Relaxed point defects in InTi3N2 (P63/mmc)

Each is one defect in a periodic cell, named by the atoms that it adds and removes. Nearby atoms may have rearranged, and its site needn't be the most stable one. Unless it was free, the lattice is the bulk crystal's, which may come from another functional.

One interstitial He atom (HeIn14N28Ti42), relaxed in r2SCAN with the lattice free:
85
Lattice="6.1097 5.2912 0 1.5274 -7.9368 0 0 0 -18.9121" pbc="T T T"
Ti 3.054 -5.295 -18.876
Ti 4.582 -2.656 -18.895
Ti 1.525 -2.647 -18.895
Ti 0.003 -0.005 -18.876
Ti 3.061 -0.005 -18.895
Ti 6.11 -0.008 -18.876
N 1.528 -4.408 -17.653
N 4.59 -4.413 -17.657
N 3.056 -1.769 -17.651
N 6.105 -1.773 -17.653
N 1.534 0.873 -17.653
N 4.579 0.881 -17.657
N 6.109 3.515 -17.657
Ti 1.528 -6.179 -16.588
Ti 3.055 -3.531 -16.583
Ti 6.11 -3.535 -16.58
Ti 1.53 -0.887 -16.583
Ti 4.582 -0.889 -16.583
Ti 3.058 1.759 -16.58
Ti 6.109 1.76 -16.58
In 3.055 -5.297 -14.184
In 1.527 -2.65 -14.183
In 4.583 -2.652 -14.183
In 0.002 -0.005 -14.184
In 3.057 -0.005 -14.183
In 6.111 -0.006 -14.184
In 4.583 2.64 -14.181
Ti 1.528 -6.179 -11.788
Ti 3.056 -3.533 -11.784
Ti 6.114 -3.531 -11.783
Ti 1.528 -0.887 -11.784
Ti 4.584 -0.888 -11.784
Ti 3.053 1.76 -11.783
Ti 6.111 1.755 -11.783
N 1.528 -4.416 -10.715
N 4.583 -4.414 -10.718
N 3.056 -1.769 -10.715
N 6.112 -1.769 -10.715
N 1.528 0.878 -10.715
N 4.583 0.876 -10.718
N 6.112 3.522 -10.718
Ti 3.053 -5.298 -9.472
Ti 1.532 -2.653 -9.479
Ti 4.583 -2.648 -9.479
Ti 0.002 -0.003 -9.472
Ti 3.053 -0.008 -9.479
Ti 6.113 -0.007 -9.472
Ti 4.583 2.64 -9.481
N 1.528 -6.179 -8.233
N 3.057 -3.531 -8.232
N 6.122 -3.527 -8.243
N 1.53 -0.89 -8.232
N 4.581 -0.887 -8.232
N 6.11 1.746 -8.243
N 3.045 1.765 -8.243
Ti 1.53 -4.417 -7.159
Ti 4.599 -4.403 -7.178
Ti 3.056 -1.769 -7.15
Ti 6.112 -1.767 -7.159
Ti 1.526 0.876 -7.159
Ti 4.565 0.884 -7.178
Ti 6.113 3.502 -7.178
In 3.162 -5.239 -4.83
In 6.008 0.057 -4.83
In 6.108 5.165 -4.83
In 1.547 -2.684 -4.727
In 4.602 -2.619 -4.727
In 3.018 -0.005 -4.727
In 4.583 2.64 -4.733
He 1.528 -6.179 -3.291
Ti 1.525 -4.365 -2.287
Ti 4.564 -4.422 -2.318
Ti 3.056 -1.769 -2.315
Ti 6.07 -1.797 -2.287
Ti 1.573 0.855 -2.287
Ti 4.599 0.863 -2.318
Ti 6.115 3.542 -2.318
N 1.528 -6.179 -1.187
N 3.059 -3.533 -1.223
N 6.107 -3.544 -1.221
N 1.527 -0.89 -1.223
N 4.582 -0.885 -1.223
N 3.067 1.76 -1.221
N 6.103 1.767 -1.221
Ti 4.583 2.64 -0.003

One In vacancy (In17N36Ti54), relaxed in r2SCAN:
107
Lattice="-9.1635 0 0 4.5817 -7.9358 0 0 0 18.8239" pbc="T T T"
Ti -1.525 -7.93 0.002
Ti 1.525 -7.93 0.002
Ti -3.048 -5.292 0.002
Ti 0 -5.291 0.01
Ti 3.048 -5.292 0.002
Ti -1.523 -2.65 0.002
Ti 1.523 -2.65 0.002
Ti -4.582 -2.645 0
Ti 0 0 0.008
N -3.047 -7.05 1.238
N 3.047 -7.05 1.238
N 0 -1.773 1.238
N 0 -7.051 1.25
N -4.582 -4.423 1.266
N -1.524 -4.41 1.25
N 1.524 -4.41 1.25
N -6.122 -1.756 1.266
N -3.042 -1.756 1.266
Ti -4.582 -6.183 2.287
Ti -1.535 -6.177 2.307
Ti 1.535 -6.177 2.307
Ti -6.111 -3.528 2.304
Ti -3.052 -3.528 2.304
Ti 0 -3.519 2.307
Ti -7.646 -0.876 2.287
Ti -4.582 -0.879 2.304
Ti -1.518 -0.876 2.287
In -3.112 -5.389 4.706
In 3.112 -5.389 4.706
In 0 -5.291 4.706
In -4.582 -2.645 4.706
In -1.47 -2.546 4.706
In 1.47 -2.546 4.706
In -6.223 0 4.706
In -2.94 0 4.706
Ti -4.582 -6.183 7.125
Ti -1.535 -6.177 7.105
Ti 1.535 -6.177 7.105
Ti -6.111 -3.528 7.108
Ti -3.052 -3.528 7.108
Ti 0 -3.519 7.105
Ti -7.646 -0.876 7.125
Ti -4.582 -0.879 7.108
Ti -1.518 -0.876 7.125
N -4.582 -4.423 8.146
N -6.122 -1.756 8.146
N -3.042 -1.756 8.146
N 0 -7.051 8.162
N -3.047 -7.05 8.174
N 3.047 -7.05 8.174
N -1.524 -4.41 8.162
N 1.524 -4.41 8.162
N 0 -1.773 8.174
Ti -1.525 -7.93 9.41
Ti 1.525 -7.93 9.41
Ti -3.048 -5.292 9.41
Ti 0 -5.291 9.402
Ti 3.048 -5.292 9.41
Ti -1.523 -2.65 9.41
Ti 1.523 -2.65 9.41
Ti -4.582 -2.645 9.412
Ti 0 0 9.404
N -1.525 -6.171 10.647
N 1.525 -6.171 10.647
N -6.11 -3.528 10.649
N -3.053 -3.528 10.649
N 0 -3.53 10.647
N -4.582 -0.88 10.649
N -4.582 -6.175 10.654
N -7.638 -0.881 10.654
N -1.525 -0.881 10.654
Ti -3.054 -7.054 11.713
Ti 0 -7.052 11.715
Ti 3.054 -7.054 11.713
Ti -4.582 -4.409 11.702
Ti -1.526 -4.41 11.715
Ti 1.526 -4.41 11.715
Ti -6.109 -1.763 11.702
Ti -3.054 -1.763 11.702
Ti 0 -1.765 11.713
In -3.055 -5.291 14.118
In 0 -5.291 14.118
In 3.055 -5.291 14.118
In -4.582 -2.645 14.118
In -1.527 -2.645 14.118
In 1.527 -2.645 14.118
In -6.109 0 14.118
In -3.054 0 14.118
In 0 0 14.118
Ti -3.054 -7.054 16.523
Ti 0 -7.052 16.521
Ti 3.054 -7.054 16.523
Ti -4.582 -4.409 16.534
Ti -1.526 -4.41 16.521
Ti 1.526 -4.41 16.521
Ti -6.109 -1.763 16.534
Ti -3.054 -1.763 16.534
Ti 0 -1.765 16.523
N -4.582 -6.175 17.582
N -1.525 -6.171 17.589
N 1.525 -6.171 17.589
N -6.11 -3.528 17.586
N -3.053 -3.528 17.586
N 0 -3.53 17.589
N -7.638 -0.881 17.582
N -4.582 -0.88 17.586
N -1.525 -0.881 17.582
